Relaxed structures: P63/mmc Ti(10-11) on Cmcm ScGe(010)

3 cells of Ti(10-11) on 3 of ScGe(010), with [11-2-3] along [101]; the film is strained by +0.4% and −3.1% in the plane and +1.7% along its normal. The learned potential PET-MAD placed the film on the substrate, for up to three pairs of terminations. DFT then relaxed up to 6 Å on each side of the interface, with the rest of the substrate held and the rest of the film rigid, and the same atoms of each slab alone.

The interface (Ge18Sc18Ti36), relaxed in r2SCAN+rVV10:
72
Lattice="3.7582 4.0087 0 -7.5165 4.0087 0 0 0 40.32" pbc="T T F"
Sc -4.707 4.014 7.016
Sc -0.949 4.014 7.016
Sc 2.809 4.014 7.016
Ge -2.829 2.009 7.25
Ge 0.929 2.009 7.25
Ge -2.829 6.018 7.25
Ge -0.948 2.005 9.149
Ge -4.706 6.013 9.149
Ge -0.948 6.013 9.149
Sc -6.585 4.009 9.622
Sc -2.826 4.009 9.622
Sc 0.932 4.009 9.622
Sc -0.94 2.004 11.893
Sc -4.698 6.013 11.893
Sc -0.94 6.013 11.893
Ge -6.577 4.009 12.364
Ge -2.819 4.009 12.364
Ge 0.94 4.009 12.364
Ge -4.698 4.009 14.169
Ge -0.94 4.009 14.169
Ge 2.819 4.009 14.169
Sc -2.819 2.004 14.641
Sc 0.94 2.004 14.641
Sc -2.819 6.013 14.641
Sc -0.949 3.988 16.914
Sc 2.811 4.037 16.908
Sc -4.704 4.014 16.956
Ge -2.876 2.009 17.434
Ge 0.976 2.004 17.44
Ge -2.827 6.017 17.355
Ge -0.945 1.994 19.255
Sc -6.723 3.786 19.577
Sc 0.936 3.998 19.64
Sc -2.703 4.196 19.565
Ge -4.877 5.875 20.281
Ge -0.782 6.1 20.31
Ti 0.364 1.669 21.847
Ti -2.284 2.337 21.816
Ti -4.706 4.01 22.107
Ti -2.803 5.954 22.215
Ti 2.287 3.496 22.365
Ti -0.386 4.41 22.378
Ti -6.969 3.917 24.227
Ti -2.086 1.251 24.324
Ti -0.933 6.451 24.318
Ti -2.338 4.07 24.42
Ti 0.298 2.74 24.477
Ti -4.638 5.522 24.479
Ti 2.301 3.491 26.465
Ti -0.217 4.788 26.46
Ti -2.706 6.121 26.51
Ti -1.553 2.334 26.769
Ti -4.058 3.671 26.769
Ti -6.564 5.007 26.769
Ti 0.45 3.071 28.737
Ti -2.056 4.407 28.737
Ti -4.561 5.743 28.737
Ti -0.877 0.582 29.001
Ti -3.382 1.918 29.001
Ti -5.888 3.255 29.001
Ti 1.108 1.292 31.001
Ti -1.397 2.628 31.001
Ti -3.903 3.964 31.001
Ti 1.038 4.148 31.331
Ti -1.467 5.484 31.331
Ti -3.973 6.82 31.331
Ti -0.71 0.906 33.116
Ti -3.216 2.242 33.116
Ti -5.721 3.579 33.116
Ti 1.735 2.441 33.39
Ti -0.771 3.777 33.39
Ti -3.276 5.114 33.39

The strained slab of P63/mmc Ti(10-11) alone (Ti36), relaxed in r2SCAN+rVV10:
36
Lattice="3.7582 4.0087 0 -7.5165 4.0087 0 0 0 25.6" pbc="T T F"
Ti -0.318 1.627 7.116
Ti -2.82 2.967 7.118
Ti -5.326 4.302 7.118
Ti 2.093 3.126 7.428
Ti -0.412 4.464 7.421
Ti -2.916 5.801 7.419
Ti -2.126 1.251 9.253
Ti -4.632 2.587 9.254
Ti -7.136 3.923 9.253
Ti 0.301 2.785 9.534
Ti -2.204 4.123 9.534
Ti -4.708 5.457 9.535
Ti 2.28 3.471 11.541
Ti -0.226 4.807 11.542
Ti -2.731 6.144 11.544
Ti -1.56 2.322 11.819
Ti -4.065 3.658 11.819
Ti -6.571 4.995 11.819
Ti 0.443 3.058 13.788
Ti -2.063 4.395 13.788
Ti -4.568 5.731 13.788
Ti -0.884 0.57 14.052
Ti -3.389 1.906 14.052
Ti -5.895 3.242 14.052
Ti 1.102 1.279 16.052
Ti -1.404 2.615 16.052
Ti -3.909 3.952 16.052
Ti 1.032 4.135 16.382
Ti -1.474 5.472 16.382
Ti -3.979 6.808 16.382
Ti -0.717 0.894 18.167
Ti -3.222 2.23 18.167
Ti -5.728 3.566 18.167
Ti 1.728 2.429 18.441
Ti -0.778 3.765 18.441
Ti -3.283 5.101 18.441
